Relaxed structures: Pm-3n V3Sn(111) on Fm-3m Cu(111)

1 cell of V3Sn(111) on 7 of Cu(111), with [10-1] along [2-31]; the film is strained by −4.2% and −4.2% in the plane and +6.0% along its normal. The learned potential PET-MAD placed the film on the substrate, for up to three pairs of terminations. DFT then relaxed up to 6 Å on each side of the interface, with the rest of the substrate held and the rest of the film rigid, and the same atoms of each slab alone.

The interface (42 Cu, 9 Sn and 27 V atoms), relaxed in r2SCAN+rVV10:
78
Lattice="-1.262 6.5574 0 -5.0479 -4.3716 0 0 0 38.4" pbc="T T F"
Cu -5.047 -1.462 6.84
Cu -2.523 -1.462 6.84
Cu -3.785 0.724 6.84
Cu -1.261 0.724 6.84
Cu -5.047 2.91 6.84
Cu -2.523 2.91 6.84
Cu -1.261 5.095 6.84
Cu -5.048 -2.92 8.867
Cu -3.786 -0.734 8.867
Cu -1.262 -0.734 8.867
Cu -5.048 1.452 8.867
Cu -2.524 1.452 8.867
Cu -3.786 3.638 8.867
Cu -1.262 3.638 8.867
Cu -3.781 -2.184 10.9
Cu -5.043 0.002 10.9
Cu -2.519 0.002 10.9
Cu -6.305 2.188 10.9
Cu -3.781 2.188 10.9
Cu -1.257 2.188 10.9
Cu -2.519 4.374 10.9
Cu -5.046 -1.468 12.94
Cu -2.519 -1.444 12.94
Cu -3.802 0.732 12.942
Cu -2.527 2.917 12.926
Cu -1.266 0.731 12.963
Cu -5.05 2.917 12.963
Cu -1.263 5.101 12.963
Cu -5.052 -2.943 15.031
Cu -3.788 -0.733 14.959
Cu -1.239 -0.722 15.023
Cu -5.069 1.469 15.027
Cu -2.551 1.463 14.968
Cu -1.257 3.611 14.971
Cu -3.765 3.66 14.969
Cu -3.768 -2.199 17.004
Cu -5.066 -0.004 17
Cu -2.517 0.019 16.992
Cu -1.287 2.1 17.031
Cu -3.846 2.253 17.024
Cu -2.433 4.395 17.026
Cu -5.047 -4.366 17.978
V -4.972 -1.631 19.063
V -2.391 -1.288 19.058
V -3.974 0.766 19.054
Sn -2.522 2.924 19.455
V -3.868 -3.294 20.227
V -1.509 0.503 20.241
V -5.976 0.636 20.236
Sn -3.781 -0.716 21.244
V -3.703 1.917 21.78
V -1.054 2.409 21.778
V -2.805 4.455 21.779
Sn -5.043 -4.359 22.526
V -3.486 -2.299 23.366
V -5.302 -0.181 23.367
V -2.558 0.334 23.364
Sn -2.52 2.928 24.05
V -5.342 -2.812 24.814
V -1.186 -1.018 24.813
V -4.817 1.684 24.813
Sn -3.781 -0.715 25.568
V -2.221 1.349 26.272
V -4.039 3.456 26.27
V -1.3 3.977 26.269
Sn -5.044 -4.36 27.078
V -4.947 -1.749 27.825
V -2.305 -1.208 27.822
V -4.092 0.813 27.826
Sn -2.518 2.93 28.424
V -1.492 0.607 29.329
V -5.04 3.198 29.328
V -1.023 4.979 29.332
Sn -3.779 -0.716 30.149
V -1.081 2.447 30.649
V -3.648 1.923 30.651
V -2.814 4.417 30.652
Sn -5.04 -4.35 31.652

The strained slab of Pm-3n V3Sn(111) alone (9 Sn and 27 V atoms), relaxed in r2SCAN+rVV10:
36
Lattice="-1.262 6.5574 0 -5.0479 -4.3716 0 0 0 25.6" pbc="T T F"
V -4.916 -1.656 6.442
V -2.415 -1.221 6.442
V -4.043 0.732 6.443
Sn -2.528 2.928 6.749
V -3.853 -3.254 7.755
V -1.563 0.498 7.759
V -5.956 0.605 7.752
Sn -3.794 -0.715 8.659
V -3.697 1.897 9.147
V -1.05 2.427 9.145
V -2.839 4.463 9.146
Sn -0.002 0.013 9.969
V -3.494 -2.295 10.781
V -5.31 -0.184 10.784
V -2.57 0.333 10.78
Sn -2.529 2.928 11.447
V -1.194 -1.018 12.231
V -0.302 1.56 12.232
V -4.825 1.684 12.231
Sn -3.789 -0.715 12.986
V -2.229 1.349 13.69
V -4.047 3.456 13.688
V -1.308 3.977 13.687
Sn -0.004 0.012 14.496
V -4.955 -1.748 15.242
V -2.313 -1.208 15.24
V -4.1 0.813 15.243
Sn -2.526 2.93 15.841
V -1.5 0.608 16.747
V -5.048 3.199 16.745
V -1.031 4.979 16.75
Sn -3.787 -0.716 17.567
V -3.656 1.923 18.069
V -1.089 2.447 18.067
V -2.822 4.417 18.07
Sn -5.048 -4.349 19.07

The interface (42 Cu, 9 Sn and 27 V atoms), relaxed in r2SCAN+rVV10:
78
Lattice="-1.262 6.5574 0 -5.0479 -4.3716 0 0 0 38.4" pbc="T T F"
Cu -5.047 -1.462 7.146
Cu -2.523 -1.462 7.146
Cu -3.785 0.724 7.146
Cu -1.261 0.724 7.146
Cu -5.047 2.91 7.146
Cu -2.523 2.91 7.146
Cu -1.261 5.095 7.146
Cu -5.048 -2.92 9.173
Cu -3.786 -0.734 9.173
Cu -1.262 -0.734 9.173
Cu -5.048 1.452 9.173
Cu -2.524 1.452 9.173
Cu -3.786 3.638 9.173
Cu -1.262 3.638 9.173
Cu -3.781 -2.184 11.206
Cu -5.043 0.002 11.206
Cu -2.519 0.002 11.206
Cu -6.305 2.188 11.206
Cu -3.781 2.188 11.206
Cu -1.257 2.188 11.206
Cu -2.519 4.374 11.206
Cu -5.048 -1.454 13.235
Cu -3.805 0.735 13.245
Cu -5.034 2.935 13.243
Cu -2.515 2.899 13.245
Cu -2.501 -1.448 13.272
Cu -1.266 0.711 13.273
Cu -1.277 5.118 13.273
Cu -5.05 -2.919 15.262
Cu -3.773 -0.733 15.26
Cu -2.565 1.397 15.294
Cu -5.07 1.527 15.287
Cu -3.71 3.632 15.291
Cu -1.258 3.65 15.264
Cu -1.258 -0.732 15.498
Cu -3.675 -2.229 17.198
Cu -5.04 0.125 17.191
Cu -1.349 2.128 17.196
Cu -3.776 2.196 17.433
Cu -5.055 -4.285 17.609
Cu -2.576 -0.049 17.634
Cu -2.43 4.353 17.642
Sn -5.048 -1.436 19.144
V -4.89 1.287 19.642
V -2.443 1.714 19.645
V -4.033 3.624 19.645
Sn -1.262 -0.704 20.192
V -4.71 -3.033 21.256
V -3.833 -0.333 21.258
V -1.563 3.441 21.253
Sn -3.791 2.212 21.96
V -2.45 -1.742 22.578
V -1.574 0.843 22.578
V -1.035 5.351 22.58
Sn -5.054 -1.43 23.411
V -3.49 0.655 24.157
V -5.291 2.729 24.159
V -2.596 3.254 24.157
Sn -1.267 -0.702 24.884
V -3.563 -1.945 25.638
V -5.351 0.116 25.639
V -1.194 1.91 25.638
Sn -3.79 2.213 26.393
V -5.077 -4.021 27.059
V -2.797 -0.158 27.061
V -2.234 4.26 27.061
Sn -5.051 -1.431 27.909
V -4.913 1.178 28.694
V -2.332 1.759 28.693
V -4.122 3.704 28.696
Sn -1.266 -0.7 29.155
V -4.804 -3.072 30.158
V -3.755 -0.394 30.158
V -1.546 3.55 30.158
Sn -3.785 2.216 31.174
V -2.538 -1.593 31.334
V -1.39 0.868 31.329
V -1.105 5.201 31.329

The strained slab of Pm-3n V3Sn(111) alone (9 Sn and 27 V atoms), relaxed in r2SCAN+rVV10:
36
Lattice="-1.262 6.5574 0 -5.0479 -4.3716 0 0 0 25.6" pbc="T T F"
Sn -5.047 -1.427 6.625
V -4.936 1.326 7.475
V -2.445 1.671 7.475
V -3.994 3.647 7.466
Sn -1.27 -0.702 8.048
V -4.671 -3.001 8.912
V -3.881 -0.309 8.918
V -1.556 3.396 8.911
Sn -3.791 2.218 9.748
V -2.455 -1.743 10.339
V -1.58 0.855 10.334
V -6.076 0.981 10.334
Sn -5.053 -1.427 11.125
V -3.492 0.647 11.91
V -5.3 2.743 11.913
V -2.582 3.26 11.911
Sn -1.266 -0.698 12.622
V -3.563 -1.941 13.375
V -5.35 0.12 13.376
V -1.193 1.914 13.375
Sn -3.789 2.217 14.13
V -5.077 -4.017 14.797
V -2.796 -0.154 14.798
V -2.233 4.264 14.799
Sn -5.05 -1.427 15.646
V -4.912 1.182 16.432
V -2.331 1.763 16.431
V -4.122 3.708 16.433
Sn -1.265 -0.696 16.892
V -4.803 -3.068 17.896
V -3.754 -0.39 17.896
V -1.546 3.554 17.896
Sn -3.784 2.22 18.912
V -2.537 -1.589 19.072
V -1.389 0.872 19.067
V -1.104 5.205 19.066
